Relaxed structures: R-3m RbLaO2(10-14) on Fm-3m ZrO2(110)

2 cells of RbLaO2(10-14) on 3 of ZrO2(110), with [1-210] along [1-10]; the film is strained by −2.1% and −3.5% in the plane and +2.4% along its normal. The learned potential PET-MAD placed the film on the substrate, for up to three pairs of terminations. DFT then relaxed up to 6 Å on each side of the interface, with the rest of the substrate held and the rest of the film rigid, and the same atoms of each slab alone.

The interface (14 La, 94 O, 14 Rb and 33 Zr atoms), relaxed in r2SCAN+rVV10:
155
Lattice="3.5926 0 0 0 15.2422 0 0 0 50.4" pbc="T T F"
O 1.797 1.227 6.547
O 1.796 3.863 6.546
O 1.797 6.308 6.547
O 1.796 8.944 6.546
O 1.797 11.389 6.547
O 1.796 14.024 6.546
Zr 0.001 5.079 6.81
Zr 0.001 10.16 6.81
Zr 0.001 15.24 6.81
Zr 1.798 2.539 8.201
Zr 1.798 7.62 8.201
Zr 1.798 12.7 8.201
O 0.001 1.272 8.383
O 0.002 3.796 8.382
O 0.001 6.353 8.383
O 0.002 8.877 8.382
O 0.001 11.434 8.383
O 0.002 13.957 8.382
O 1.797 1.271 10.177
O 1.797 3.819 10.177
O 1.797 6.352 10.177
O 1.797 8.9 10.177
O 1.797 11.432 10.177
O 1.797 13.981 10.177
Zr 0 0 10.25
Zr 0 5.081 10.25
Zr 0 10.162 10.25
O 0 1.27 11.966
Zr 1.796 2.54 11.966
O 0 3.811 11.966
O 0 6.351 11.966
Zr 1.796 7.621 11.966
O 0 8.891 11.966
O 0 11.432 11.966
Zr 1.796 12.702 11.966
O 0 13.972 11.966
Zr 0 0 13.762
O 1.796 1.27 13.762
O 1.796 3.811 13.762
Zr 0 5.081 13.762
O 1.796 6.351 13.762
O 1.796 8.891 13.762
Zr 0 10.161 13.762
O 1.796 11.432 13.762
O 1.796 13.972 13.762
O 0 1.27 15.558
Zr 1.796 2.54 15.558
O 0 3.811 15.558
O 0 6.351 15.558
Zr 1.796 7.621 15.558
O 0 8.891 15.558
O 0 11.432 15.558
Zr 1.796 12.702 15.558
O 0 13.972 15.558
Zr 0 0 17.355
O 1.796 1.27 17.355
O 1.796 3.811 17.355
Zr 0 5.081 17.355
O 1.796 6.351 17.355
O 1.796 8.891 17.355
Zr 0 10.161 17.355
O 1.796 11.432 17.355
O 1.796 13.972 17.355
O 0 1.27 19.151
Zr 1.796 2.54 19.151
O 0 3.811 19.151
O 0 6.351 19.151
Zr 1.796 7.621 19.151
O 0 8.891 19.151
O 0 11.432 19.151
Zr 1.796 12.702 19.151
O 0 13.972 19.151
O 1.796 1.412 20.936
O 1.796 3.943 20.938
Zr 0 5.106 20.897
O 1.796 6.466 20.928
O 1.796 9.049 20.917
Zr 0 10.204 20.918
Zr 0 15.234 20.917
O 1.796 11.613 20.995
O 1.796 14.131 20.983
O 0 1.181 22.713
Zr 1.796 2.536 22.737
O 0 3.712 22.742
O 0 6.243 22.721
O 0 8.733 22.659
Zr 1.796 7.548 22.794
O 0 11.33 22.793
O 3.592 13.874 22.857
Zr 1.796 12.706 22.983
Zr 0 9.974 24.349
Zr 0 5.041 24.436
O 1.796 8.895 24.433
Zr 3.592 0.129 24.47
O 1.796 1.388 24.482
O 1.796 3.863 24.513
O 1.796 6.325 24.541
O 1.796 11.415 24.659
O 1.796 14.136 24.733
O 0 1.167 26.497
O 0 9.722 26.474
La 1.796 2.797 26.562
O 0 4.597 26.572
Rb 1.797 7.449 26.81
La 1.797 11.223 27.028
Rb 1.796 14.616 27.454
O 0 12.589 27.647
O 1.797 3.284 29.235
La 0.001 4.828 29.58
O 1.797 10.834 29.554
Rb 0.001 8.667 29.72
Rb 0 1.064 29.845
O 1.797 6.366 29.971
La 0.001 12.412 29.954
O 1.797 14.083 30.228
O 0.002 4.949 32.308
O 0.002 12.57 32.308
Rb 1.797 2.745 32.59
La 1.796 6.551 32.585
Rb 1.797 10.366 32.59
La 1.796 14.172 32.585
O 3.591 0.535 32.866
O 3.591 8.156 32.866
O 1.798 6.691 35.061
O 1.798 14.312 35.061
La 0 0.673 35.339
Rb 0.001 4.488 35.343
La 0 8.294 35.339
Rb 0.001 12.109 35.343
O 1.795 2.278 35.62
O 1.795 9.899 35.62
O 0.002 0.813 37.814
O 0.002 8.434 37.814
La 1.796 2.415 38.092
Rb 1.797 6.231 38.096
La 1.796 10.036 38.092
Rb 1.797 13.852 38.096
O 3.591 4.021 38.373
O 3.591 11.642 38.373
O 1.799 2.522 40.548
O 1.799 10.143 40.548
Rb 0.005 0.329 40.833
Rb 0.005 7.95 40.833
La 3.591 4.079 40.887
La 3.591 11.7 40.887
O 1.796 5.704 41.156
O 1.796 13.325 41.156
O 0.003 4.268 43.293
O 0.003 11.89 43.293
La 1.794 5.935 43.507
La 1.794 13.556 43.507
O 0 7.422 43.636
O 0 15.043 43.636
Rb 1.802 2.045 43.907
Rb 1.802 9.666 43.907

The strained slab of R-3m RbLaO2(10-14) alone (14 La, 28 O and 14 Rb atoms), relaxed in r2SCAN+rVV10:
56
Lattice="3.5926 0 0 0 15.2422 0 0 0 30.24" pbc="T T F"
Rb 1.797 6.872 6.636
Rb 1.797 14.493 6.636
O 3.592 1.513 6.821
O 3.592 9.134 6.821
La 1.796 3.005 6.955
La 1.796 10.626 6.955
O 3.592 4.65 7.152
O 3.592 12.271 7.152
O 1.796 3.223 9.289
O 1.796 10.844 9.289
Rb 0 0.999 9.643
La 3.592 4.852 9.581
Rb 0 8.62 9.643
La 3.592 12.473 9.581
O 1.796 6.41 9.896
O 1.796 14.031 9.896
O 0.001 4.932 12.088
O 0.001 12.553 12.088
Rb 1.796 2.729 12.37
La 1.795 6.535 12.365
Rb 1.796 10.35 12.37
La 1.795 14.156 12.365
O 3.59 0.519 12.646
O 3.59 8.14 12.646
O 1.797 6.675 14.841
O 1.797 14.296 14.841
La 3.591 0.656 15.119
Rb 3.592 4.472 15.123
La 3.591 8.278 15.119
Rb 3.592 12.093 15.123
O 1.793 2.262 15.399
O 1.793 9.883 15.399
O 0.001 0.797 17.594
O 0.001 8.418 17.594
La 1.795 2.399 17.872
Rb 1.796 6.214 17.876
La 1.795 10.02 17.872
Rb 1.796 13.835 17.876
O 3.59 4.005 18.153
O 3.59 11.626 18.153
O 1.798 2.506 20.328
O 1.798 10.127 20.328
Rb 0.003 0.313 20.613
Rb 0.003 7.934 20.613
La 3.59 4.063 20.667
La 3.59 11.684 20.667
O 1.795 5.688 20.936
O 1.795 13.309 20.936
O 0.002 4.252 23.073
O 0.002 11.873 23.073
La 1.793 5.919 23.287
La 1.793 13.54 23.287
O 3.591 7.406 23.416
O 3.591 15.027 23.416
Rb 1.801 2.029 23.687
Rb 1.801 9.65 23.687
